Relaxed structures: Pmmn TaNi3(010) on R-3m LaCuO2(11-20)

4 cells of TaNi3(010) on 2 of LaCuO2(11-20), with [101] along [1-10-1]; the film is strained by +1.5% and −2.3% in the plane and +0.4% along its normal. The learned potential PET-MAD placed the film on the substrate, for up to three pairs of terminations. DFT then relaxed up to 6 Å on each side of the interface, with the rest of the substrate held and the rest of the film rigid, and the same atoms of each slab alone.

The interface (20 Cu, 20 La, 60 Ni, 40 O and 20 Ta atoms), relaxed in r2SCAN+rVV10:
160
Lattice="6.0539 0 0 1.2031 12.356 0 0 0 44.8" pbc="T T F"
La 4.846 3.089 7.268
La 2.421 9.267 7.268
Cu 3.021 -0.001 7.419
O 4.592 0.851 7.36
O 5.08 5.321 7.354
Cu 6.65 6.177 7.419
O 2.166 7.029 7.36
O 2.655 11.498 7.354
La 3.621 6.175 9.013
La 7.249 12.353 9.013
O 6.18 2.484 9.064
Cu 1.815 3.084 9.092
O 3.503 3.688 9.06
O 3.755 8.662 9.064
Cu 5.444 9.262 9.092
O 1.078 9.866 9.06
Cu 3.025 0 10.988
O 4.707 0.663 10.996
La 4.844 3.09 11.022
O 4.971 5.516 10.991
Cu 6.654 6.178 10.988
O 2.282 6.841 10.996
La 2.419 9.268 11.022
O 2.546 11.694 10.991
La 0 0 12.901
O 6.193 2.431 12.901
Cu 1.814 3.089 12.901
O 3.489 3.747 12.901
La 3.629 6.178 12.901
O 3.768 8.609 12.901
Cu 5.443 9.267 12.901
O 1.064 9.925 12.901
Cu 3.027 0 14.817
O 4.702 0.657 14.817
La 4.841 3.089 14.817
O 4.981 5.52 14.817
Cu 0.602 6.178 14.817
O 2.276 6.835 14.817
La 2.416 9.267 14.817
O 2.555 11.698 14.817
La 0 0 16.733
O 6.193 2.432 16.733
Cu 1.814 3.089 16.733
O 3.489 3.747 16.733
La 3.629 6.178 16.733
O 3.768 8.609 16.733
Cu 5.443 9.267 16.733
O 1.064 9.925 16.733
Cu 3.027 0 18.649
O 4.702 0.657 18.649
La 4.841 3.089 18.649
O 4.981 5.52 18.649
Cu 0.602 6.178 18.649
O 2.276 6.835 18.649
La 2.416 9.267 18.649
O 2.555 11.698 18.649
La 5.988 0.001 20.496
O 0.275 2.429 20.548
O 3.888 8.588 20.49
Cu 1.978 2.994 20.649
La 3.636 6.16 20.585
Cu 5.559 9.218 20.557
O 1.158 9.893 20.633
O 3.641 3.686 20.717
O 4.309 0.837 22.132
Cu 2.564 0.363 22.287
O 5.065 5.545 22.458
O 2.357 6.998 22.496
La 2.717 9.453 22.517
O 2.219 11.802 22.475
La 5.124 3.031 22.578
Cu 0.632 6.372 22.676
La 6.119 11.585 23.861
O 1.223 9.64 24.247
La 3.62 6.114 24.257
O 4.283 10.062 24.356
O 3.965 3.817 24.495
O 6.16 1.194 24.566
Cu 6.021 8.405 24.986
Cu 1.823 2.004 25.122
Ta 3.975 9.822 26.228
Ni 1.538 10.281 26.22
Ta 3.595 3.477 26.337
Ta 0.087 0.597 26.412
Ni 3.663 0.954 26.387
Ni 1.103 4.087 26.353
Ni 4.391 7.313 26.407
Ta 0.722 6.519 26.522
Ni 2.412 8.188 27.523
Ni 5.683 11.29 27.497
Ni 1.817 2.032 27.63
Ni 5.16 5.111 27.615
Ni 2.818 5.671 27.569
Ni 6.049 8.824 27.576
Ni 3.29 11.868 27.577
Ni 5.509 2.633 27.701
Ni 4.169 9.83 28.846
Ta 1.687 10.337 28.765
Ni 0.251 0.553 28.92
Ta 3.826 1.058 28.85
Ni 3.583 3.634 28.899
Ta 1.132 4.197 28.851
Ni 0.883 6.777 28.887
Ta 4.42 7.269 28.878
Ni 2.759 5.7 30.134
Ni 2.429 8.23 30.142
Ni 6.08 8.788 30.117
Ni 5.76 11.294 30.129
Ni 3.349 11.851 30.11
Ni 1.828 2.032 30.15
Ni 5.475 2.601 30.16
Ni 5.159 5.123 30.159
Ta 0.141 0.455 31.403
Ni 3.711 0.973 31.393
Ta 3.47 3.551 31.402
Ni 1.003 4.077 31.401
Ta 0.746 6.641 31.41
Ni 4.328 7.174 31.402
Ta 4.075 9.732 31.381
Ni 1.6 10.251 31.382
Ni 1.833 2.035 32.655
Ni 5.481 2.605 32.673
Ni 5.161 5.124 32.655
Ni 2.755 5.694 32.673
Ni 2.434 8.213 32.655
Ni 6.083 8.783 32.673
Ni 5.762 11.302 32.655
Ni 3.357 11.872 32.673
Ni 0.259 0.564 33.918
Ta 3.838 1.085 33.95
Ni 3.587 3.653 33.918
Ta 1.112 4.174 33.95
Ni 0.86 6.742 33.918
Ta 4.44 7.263 33.95
Ni 4.188 9.831 33.918
Ta 1.714 10.352 33.95
Ni 5.482 2.605 35.137
Ni 2.756 5.694 35.137
Ni 6.084 8.783 35.137
Ni 3.358 11.872 35.137
Ni 1.84 2.041 35.167
Ni 5.167 5.13 35.167
Ni 2.441 8.22 35.167
Ni 5.769 11.309 35.167
Ta 0.153 0.473 36.427
Ta 3.481 3.562 36.427
Ta 0.754 6.651 36.427
Ta 4.082 9.74 36.427
Ni 3.724 0.986 36.52
Ni 0.998 4.075 36.52
Ni 4.326 7.164 36.52
Ni 1.6 10.253 36.52
Ni 1.806 2.018 37.593
Ni 5.453 2.591 37.578
Ni 5.134 5.107 37.593
Ni 2.727 5.68 37.578
Ni 2.407 8.196 37.593
Ni 6.055 8.769 37.578
Ni 5.735 11.285 37.593
Ni 3.328 11.858 37.578

The strained slab of Pmmn TaNi3(010) alone (60 Ni and 20 Ta atoms), relaxed in r2SCAN+rVV10:
80
Lattice="6.0539 0 0 1.2031 12.356 0 0 0 25.6" pbc="T T F"
Ni 3.704 1.01 7.157
Ni 0.978 4.099 7.157
Ni 4.306 7.188 7.157
Ni 1.579 10.277 7.157
Ta 0.053 0.411 7.326
Ta 3.381 3.5 7.326
Ta 0.655 6.588 7.326
Ta 3.983 9.678 7.326
Ni 1.767 2.009 8.398
Ni 5.454 2.611 8.398
Ni 5.095 5.098 8.398
Ni 2.727 5.7 8.398
Ni 2.369 8.187 8.398
Ni 6.055 8.789 8.398
Ni 5.697 11.276 8.398
Ni 3.329 11.878 8.398
Ta 3.803 1.079 9.631
Ta 1.077 4.168 9.631
Ta 4.405 7.257 9.631
Ta 1.679 10.347 9.631
Ni 0.228 0.554 9.692
Ni 3.556 3.643 9.692
Ni 0.83 6.732 9.692
Ni 4.157 9.821 9.692
Ni 5.453 2.599 10.939
Ni 2.727 5.688 10.939
Ni 6.055 8.777 10.939
Ni 3.328 11.866 10.939
Ni 1.796 2.025 10.967
Ni 5.124 5.114 10.967
Ni 2.398 8.203 10.967
Ni 5.726 11.292 10.967
Ta 0.113 0.452 12.222
Ni 3.698 0.981 12.204
Ta 3.441 3.541 12.222
Ni 0.972 4.07 12.204
Ta 0.715 6.63 12.222
Ni 4.3 7.159 12.204
Ta 4.043 9.719 12.222
Ni 1.573 10.248 12.204
Ni 1.803 2.026 13.469
Ni 5.452 2.596 13.487
Ni 5.131 5.115 13.469
Ni 2.726 5.685 13.487
Ni 2.405 8.204 13.469
Ni 6.053 8.774 13.487
Ni 5.733 11.293 13.469
Ni 3.327 11.863 13.487
Ni 0.229 0.555 14.732
Ni 3.557 3.644 14.732
Ni 0.831 6.733 14.732
Ni 4.159 9.822 14.732
Ta 3.809 1.077 14.764
Ta 1.083 4.166 14.764
Ta 4.41 7.255 14.764
Ta 1.684 10.344 14.764
Ni 1.81 2.033 15.981
Ni 5.453 2.596 15.951
Ni 5.138 5.122 15.981
Ni 2.727 5.685 15.951
Ni 2.412 8.211 15.981
Ni 6.054 8.774 15.951
Ni 5.739 11.3 15.981
Ni 3.328 11.863 15.951
Ta 0.123 0.464 17.241
Ta 3.451 3.553 17.241
Ta 0.725 6.642 17.241
Ta 4.053 9.731 17.241
Ni 3.695 0.977 17.333
Ni 0.969 4.066 17.333
Ni 4.296 7.155 17.333
Ni 1.57 10.244 17.333
Ni 1.776 2.009 18.407
Ni 5.424 2.582 18.392
Ni 5.104 5.098 18.407
Ni 2.697 5.671 18.392
Ni 2.378 8.187 18.407
Ni 6.025 8.76 18.392
Ni 5.706 11.276 18.407
Ni 3.299 11.849 18.392

The interface (20 Cu, 20 La, 60 Ni, 40 O and 20 Ta atoms), relaxed in r2SCAN+rVV10:
160
Lattice="6.0539 0 0 1.2031 12.356 0 0 0 44.8" pbc="T T F"
La 4.846 3.089 7.213
La 2.421 9.267 7.213
O 4.592 0.851 7.305
O 5.08 5.321 7.299
O 2.166 7.029 7.305
O 2.655 11.498 7.299
Cu 3.021 -0.001 7.364
Cu 6.65 6.177 7.364
O 6.18 2.484 9.008
Cu 1.815 3.084 9.037
O 3.503 3.688 9.005
La 3.621 6.175 8.958
O 3.755 8.662 9.008
Cu 5.444 9.262 9.037
O 1.078 9.866 9.005
La 7.249 12.353 8.958
Cu 3.025 0 10.933
O 4.707 0.663 10.941
O 4.971 5.516 10.936
Cu 6.654 6.178 10.933
O 2.282 6.841 10.941
O 2.546 11.694 10.936
La 4.844 3.09 10.967
La 2.419 9.268 10.967
La 0 0 12.846
O 6.193 2.431 12.846
Cu 1.814 3.089 12.846
O 3.489 3.747 12.846
La 3.629 6.178 12.846
O 3.768 8.609 12.846
Cu 5.443 9.267 12.846
O 1.064 9.925 12.846
Cu 3.027 0 14.762
O 4.702 0.657 14.762
La 4.841 3.089 14.762
O 4.981 5.52 14.762
Cu 0.602 6.178 14.762
O 2.276 6.835 14.762
La 2.416 9.267 14.762
O 2.555 11.698 14.762
La 0 0 16.677
O 6.193 2.432 16.677
Cu 1.814 3.089 16.677
O 3.489 3.747 16.677
La 3.629 6.178 16.677
O 3.768 8.609 16.677
Cu 5.443 9.267 16.677
O 1.064 9.925 16.677
Cu 3.027 0 18.593
O 4.702 0.657 18.593
La 4.841 3.089 18.593
O 4.981 5.52 18.593
Cu 0.602 6.178 18.593
O 2.276 6.835 18.593
La 2.416 9.267 18.593
O 2.555 11.698 18.593
O 3.929 8.586 20.335
Cu 5.593 9.239 20.42
La 5.958 0.012 20.461
La 3.693 6.168 20.496
O 6.238 2.443 20.592
O 1.184 9.919 20.58
Cu 1.887 3.039 20.657
O 3.563 3.709 20.668
O 4.214 0.7 22.055
O 5.405 5.445 22.191
Cu 2.452 0.379 22.33
La 2.856 9.551 22.356
O 2.653 7.062 22.547
La 4.972 2.994 22.553
Cu 1.053 6.107 22.592
O 2.053 11.925 22.563
O 4.767 9.084 23.6
La 5.972 11.454 23.822
La 4.476 6.538 24.036
O 1.607 9.862 24.363
Cu 1.566 7.85 24.479
O 5.392 1.358 24.594
O 4.413 4.222 24.855
Cu 1.621 3.048 25.205
Ni 2.412 11.368 25.318
Ni 3.883 2.399 25.419
Ni 1.316 5.615 25.402
Ni 4.794 8.909 25.444
Ni 2.434 0.863 26.419
Ta 6.026 1.334 26.417
Ni 5.808 4.01 26.393
Ta 3.305 4.594 26.536
Ni 3.06 7.152 26.506
Ni 6.559 10.259 26.533
Ta 6.671 7.699 26.763
Ta 4.068 10.75 26.819
Ni 1.61 2.978 27.723
Ni 4.044 2.405 27.841
Ni 4.962 6.064 27.773
Ni 1.961 11.695 27.849
Ni 5.642 12.306 27.831
Ni 1.283 5.481 27.872
Ni 4.628 8.542 27.896
Ni 2.284 9.169 27.906
Ta 2.373 0.875 29.033
Ta 5.676 3.934 29.032
Ni 5.97 1.405 29.078
Ni 3.187 4.435 29.073
Ta 2.957 6.991 29.078
Ta 6.305 10.113 29.065
Ni 6.521 7.517 29.155
Ni 3.825 10.646 29.178
Ni 4.049 2.423 30.34
Ni 1.628 2.979 30.348
Ni 1.914 11.7 30.339
Ni 1.304 5.486 30.355
Ni 4.951 6.052 30.372
Ni 4.638 8.585 30.364
Ni 2.236 9.157 30.404
Ni 5.571 12.263 30.373
Ni 2.468 0.943 31.627
Ta 6.044 1.463 31.627
Ni 5.795 4.032 31.627
Ta 3.318 4.552 31.627
Ni 3.069 7.121 31.627
Ta 6.645 7.641 31.627
Ni 6.397 10.21 31.627
Ta 3.919 10.73 31.627
Ni 4.037 2.416 32.89
Ni 1.631 2.981 32.882
Ni 1.311 5.505 32.89
Ni 4.958 6.07 32.882
Ni 4.638 8.594 32.89
Ni 2.232 9.159 32.882
Ni 1.912 11.683 32.89
Ni 5.56 12.248 32.882
Ta 2.35 0.844 34.187
Ni 5.934 1.372 34.151
Ta 5.678 3.932 34.187
Ni 3.208 4.461 34.151
Ta 2.952 7.021 34.187
Ni 6.535 7.55 34.151
Ta 6.28 10.111 34.187
Ni 3.809 10.639 34.151
Ni 4.003 2.388 35.333
Ni 1.277 5.476 35.333
Ni 4.605 8.565 35.333
Ni 1.879 11.654 35.333
Ni 1.641 2.998 35.472
Ni 4.968 6.087 35.472
Ni 2.242 9.176 35.472
Ni 5.57 12.265 35.472
Ta 6.055 1.498 36.605
Ta 3.329 4.587 36.605
Ta 6.657 7.676 36.605
Ta 3.93 10.765 36.605
Ni 2.414 0.894 36.749
Ni 5.742 3.983 36.749
Ni 3.016 7.072 36.749
Ni 6.343 10.161 36.749
Ni 3.958 2.413 37.662
Ni 1.232 5.502 37.662
Ni 4.559 8.591 37.662
Ni 1.833 11.68 37.662

The strained slab of Pmmn TaNi3(010) alone (60 Ni and 20 Ta atoms), relaxed in r2SCAN+rVV10:
80
Lattice="6.0539 0 0 1.2031 12.356 0 0 0 25.6" pbc="T T F"
Ni 3.963 2.428 6.774
Ni 1.238 5.516 6.773
Ni 4.564 8.606 6.774
Ni 1.837 11.695 6.774
Ni 5.735 3.985 7.65
Ni 2.407 0.896 7.65
Ni 3.009 7.074 7.65
Ni 6.336 10.163 7.65
Ta 6.057 1.506 7.829
Ta 3.331 4.595 7.829
Ta 6.658 7.684 7.829
Ta 3.932 10.773 7.829
Ni 1.632 3.002 8.952
Ni 4.96 6.091 8.953
Ni 2.234 9.18 8.953
Ni 5.562 12.269 8.952
Ni 3.981 2.378 9.094
Ni 1.255 5.467 9.093
Ni 4.583 8.556 9.094
Ni 1.856 11.645 9.094
Ta 2.323 0.83 10.229
Ta 5.65 3.919 10.229
Ta 2.924 7.008 10.229
Ta 6.252 10.097 10.229
Ni 5.91 1.363 10.28
Ni 3.184 4.452 10.281
Ni 6.512 7.541 10.28
Ni 3.786 10.63 10.28
Ni 4.012 2.407 11.536
Ni 1.608 2.975 11.543
Ni 1.286 5.496 11.536
Ni 4.936 6.064 11.543
Ni 4.614 8.585 11.536
Ni 2.21 9.153 11.543
Ni 1.888 11.674 11.536
Ni 5.537 12.242 11.543
Ni 2.447 0.938 12.801
Ta 6.023 1.458 12.801
Ni 5.775 4.027 12.801
Ta 3.297 4.547 12.801
Ni 3.049 7.116 12.801
Ta 6.625 7.636 12.801
Ni 6.377 10.205 12.801
Ta 3.899 10.725 12.801
Ni 4.016 2.411 14.063
Ni 1.61 2.976 14.056
Ni 1.29 5.5 14.063
Ni 4.938 6.065 14.056
Ni 4.618 8.589 14.063
Ni 2.212 9.154 14.056
Ni 1.892 11.678 14.063
Ni 5.54 12.243 14.056
Ni 5.913 1.367 15.325
Ni 3.187 4.456 15.325
Ni 6.515 7.545 15.325
Ni 3.789 10.634 15.325
Ta 2.33 0.839 15.361
Ta 5.658 3.928 15.361
Ta 2.931 7.017 15.361
Ta 6.259 10.106 15.361
Ni 3.983 2.383 16.507
Ni 1.257 5.472 16.507
Ni 4.584 8.561 16.507
Ni 1.858 11.649 16.507
Ni 1.62 2.993 16.646
Ni 4.948 6.082 16.646
Ni 2.222 9.171 16.646
Ni 5.549 12.26 16.646
Ta 6.035 1.493 17.779
Ta 3.309 4.582 17.779
Ta 6.636 7.671 17.779
Ta 3.91 10.76 17.779
Ni 2.394 0.889 17.923
Ni 5.721 3.978 17.923
Ni 2.995 7.067 17.923
Ni 6.323 10.156 17.923
Ni 3.937 2.409 18.835
Ni 1.211 5.497 18.835
Ni 4.539 8.586 18.835
Ni 1.813 11.675 18.835

The interface (20 Cu, 20 La, 60 Ni, 40 O and 20 Ta atoms), relaxed in r2SCAN+rVV10:
160
Lattice="6.0539 0 0 1.2031 12.356 0 0 0 43.2" pbc="T T F"
La 4.846 3.089 6.534
La 2.421 9.267 6.534
O 4.592 0.851 6.626
O 5.08 5.321 6.62
O 2.166 7.029 6.626
O 2.655 11.498 6.62
Cu 3.021 -0.001 6.685
Cu 6.65 6.177 6.685
O 6.18 2.484 8.329
O 3.503 3.688 8.326
La 3.621 6.175 8.279
O 3.755 8.662 8.329
O 1.078 9.866 8.326
La 7.249 12.353 8.279
Cu 1.815 3.084 8.358
Cu 5.444 9.262 8.358
Cu 3.025 0 10.254
O 4.707 0.663 10.262
La 4.844 3.09 10.288
O 4.971 5.516 10.257
Cu 6.654 6.178 10.254
O 2.282 6.841 10.262
La 2.419 9.268 10.288
O 2.546 11.694 10.257
La 0 0 12.167
O 6.193 2.431 12.167
Cu 1.814 3.089 12.167
O 3.489 3.747 12.167
La 3.629 6.178 12.167
O 3.768 8.609 12.167
Cu 5.443 9.267 12.167
O 1.064 9.925 12.167
Cu 3.027 0 14.083
O 4.702 0.657 14.083
La 4.841 3.089 14.083
O 4.981 5.52 14.083
Cu 0.602 6.178 14.083
O 2.276 6.835 14.083
La 2.416 9.267 14.083
O 2.555 11.698 14.083
La 0 0 15.999
O 6.193 2.432 15.999
Cu 1.814 3.089 15.999
O 3.489 3.747 15.999
La 3.629 6.178 15.999
O 3.768 8.609 15.999
Cu 5.443 9.267 15.999
O 1.064 9.925 15.999
Cu 3.027 0 17.915
O 4.702 0.657 17.915
La 4.841 3.089 17.915
O 4.981 5.52 17.915
Cu 0.602 6.178 17.915
O 2.276 6.835 17.915
La 2.416 9.267 17.915
O 2.555 11.698 17.915
La 0.03 0.021 19.814
O 3.407 3.747 19.833
La 3.66 6.178 19.753
O 6.992 9.947 19.795
O 6.109 2.462 19.904
Cu 1.718 3.142 19.869
O 3.649 8.653 19.919
Cu 5.309 9.326 19.862
O 5.298 5.37 21.397
Cu 0.93 5.959 21.556
O 2.72 11.547 21.621
O 4.83 0.632 21.807
O 2.504 6.789 21.759
La 2.085 9.197 21.824
Cu 4.411 12.186 21.756
La 4.655 3.071 21.853
La 4.388 6.564 23.215
La 0.443 0.172 23.48
O 0.278 2.599 23.542
O 3.449 4.453 23.554
O 6.757 10.308 23.608
O 3.487 8.697 23.676
Cu 1.813 3.611 23.892
Cu 5.046 9.657 23.877
Ni 6.188 2.369 25.43
Ni 3.435 5.083 25.38
Ni 3.108 7.993 25.435
Ni 6.713 8.32 25.42
Ni 2.606 1.659 25.489
Ni 5.896 4.811 25.489
Ni 6.548 10.808 25.471
Ni 4.145 11.53 25.474
Ni 0.963 0.192 26.534
Ni 1.607 6.363 26.492
Ni 4.284 3.241 26.626
Ni 4.887 9.431 26.581
Ta 4.554 0.7 26.663
Ta 1.8 3.77 26.724
Ta 5.12 6.848 26.673
Ta 2.452 10.013 26.705
Ni 6.185 2.211 27.893
Ni 3.443 5.304 27.866
Ni 3.118 7.82 27.911
Ni 6.774 8.383 27.884
Ni 6.457 10.91 27.916
Ni 4.063 11.485 27.93
Ni 2.52 1.627 27.953
Ni 5.832 4.721 27.964
Ta 0.83 0.068 29.14
Ta 1.442 6.259 29.114
Ta 4.77 9.334 29.139
Ni 4.426 0.602 29.173
Ta 4.158 3.154 29.153
Ni 1.686 3.689 29.193
Ni 5.011 6.774 29.164
Ni 2.288 9.855 29.171
Ni 2.518 1.64 30.424
Ni 6.168 2.207 30.432
Ni 5.849 4.742 30.426
Ni 3.436 5.301 30.424
Ni 3.12 7.819 30.412
Ni 6.771 8.384 30.43
Ni 6.447 10.907 30.415
Ni 4.044 11.477 30.437
Ni 0.95 0.172 31.69
Ta 4.526 0.692 31.69
Ni 4.278 3.261 31.69
Ta 1.8 3.781 31.69
Ni 1.552 6.35 31.69
Ta 5.128 6.87 31.69
Ni 4.879 9.439 31.69
Ta 2.401 9.959 31.69
Ni 6.172 2.213 32.938
Ni 3.446 5.303 32.938
Ni 6.773 8.392 32.938
Ni 4.047 11.48 32.938
Ni 2.522 1.646 32.965
Ni 5.849 4.735 32.965
Ni 3.123 7.824 32.965
Ni 6.451 10.913 32.965
Ta 0.836 0.076 34.249
Ni 4.411 0.598 34.223
Ta 4.164 3.165 34.249
Ni 1.685 3.687 34.223
Ta 1.438 6.254 34.249
Ni 5.013 6.776 34.223
Ta 4.765 9.343 34.249
Ni 2.287 9.865 34.223
Ni 2.507 1.631 35.503
Ni 6.178 2.219 35.527
Ni 5.835 4.72 35.503
Ni 3.452 5.308 35.527
Ni 3.108 7.809 35.503
Ni 6.78 8.397 35.527
Ni 6.436 10.898 35.503
Ni 4.054 11.486 35.527
Ta 4.55 0.715 36.604
Ta 1.824 3.804 36.604
Ta 5.152 6.893 36.604
Ta 2.426 9.982 36.604
Ni 0.917 0.135 36.715
Ni 4.245 3.224 36.715
Ni 1.518 6.313 36.715
Ni 4.846 9.402 36.715

The strained slab of Pmmn TaNi3(010) alone (60 Ni and 20 Ta atoms), relaxed in r2SCAN+rVV10:
80
Lattice="6.0539 0 0 1.2031 12.356 0 0 0 25.6" pbc="T T F"
Ni 2.548 1.657 7.218
Ni 6.22 2.253 7.175
Ni 5.876 4.746 7.218
Ni 3.493 5.342 7.175
Ni 3.15 7.835 7.218
Ni 6.821 8.431 7.175
Ni 6.478 10.924 7.218
Ni 4.095 11.52 7.175
Ni 0.958 0.18 8.219
Ni 4.285 3.269 8.219
Ni 1.559 6.358 8.219
Ni 4.887 9.447 8.219
Ta 4.551 0.713 8.357
Ta 1.825 3.801 8.357
Ta 5.152 6.89 8.357
Ta 2.426 9.979 8.357
Ni 2.524 1.65 9.644
Ni 6.182 2.229 9.604
Ni 5.852 4.739 9.644
Ni 3.455 5.318 9.604
Ni 3.126 7.828 9.644
Ni 6.783 8.407 9.604
Ni 6.453 10.917 9.644
Ni 4.057 11.496 9.604
Ta 0.837 0.082 10.828
Ta 4.165 3.171 10.828
Ta 1.439 6.26 10.828
Ta 4.767 9.349 10.828
Ni 4.421 0.61 10.865
Ni 1.695 3.699 10.865
Ni 5.023 6.788 10.865
Ni 2.296 9.877 10.865
Ni 2.522 1.655 12.113
Ni 6.171 2.22 12.124
Ni 5.85 4.744 12.113
Ni 3.444 5.309 12.124
Ni 3.124 7.833 12.113
Ni 6.772 8.399 12.124
Ni 6.452 10.922 12.113
Ni 4.046 11.487 12.124
Ni 0.954 0.183 13.382
Ta 4.53 0.703 13.382
Ni 4.282 3.272 13.382
Ta 1.804 3.792 13.382
Ni 1.555 6.361 13.382
Ta 5.131 6.881 13.382
Ni 4.883 9.45 13.382
Ta 2.405 9.97 13.382
Ni 6.176 2.224 14.629
Ni 3.449 5.314 14.629
Ni 6.777 8.402 14.629
Ni 4.051 11.492 14.629
Ni 2.525 1.657 14.656
Ni 5.853 4.746 14.656
Ni 3.127 7.835 14.656
Ni 6.455 10.924 14.656
Ta 0.84 0.087 15.94
Ni 4.415 0.609 15.915
Ta 4.168 3.176 15.94
Ni 1.689 3.698 15.915
Ta 1.441 6.265 15.94
Ni 5.016 6.787 15.915
Ta 4.769 9.354 15.94
Ni 2.29 9.876 15.915
Ni 2.511 1.642 17.194
Ni 6.182 2.23 17.219
Ni 5.838 4.731 17.194
Ni 3.456 5.319 17.219
Ni 3.112 7.82 17.194
Ni 6.784 8.408 17.219
Ni 6.44 10.909 17.194
Ni 4.057 11.497 17.219
Ta 4.554 0.726 18.296
Ta 1.828 3.815 18.296
Ta 5.156 6.904 18.296
Ta 2.43 9.993 18.296
Ni 0.921 0.146 18.406
Ni 4.248 3.235 18.406
Ni 1.522 6.324 18.406
Ni 4.85 9.413 18.406
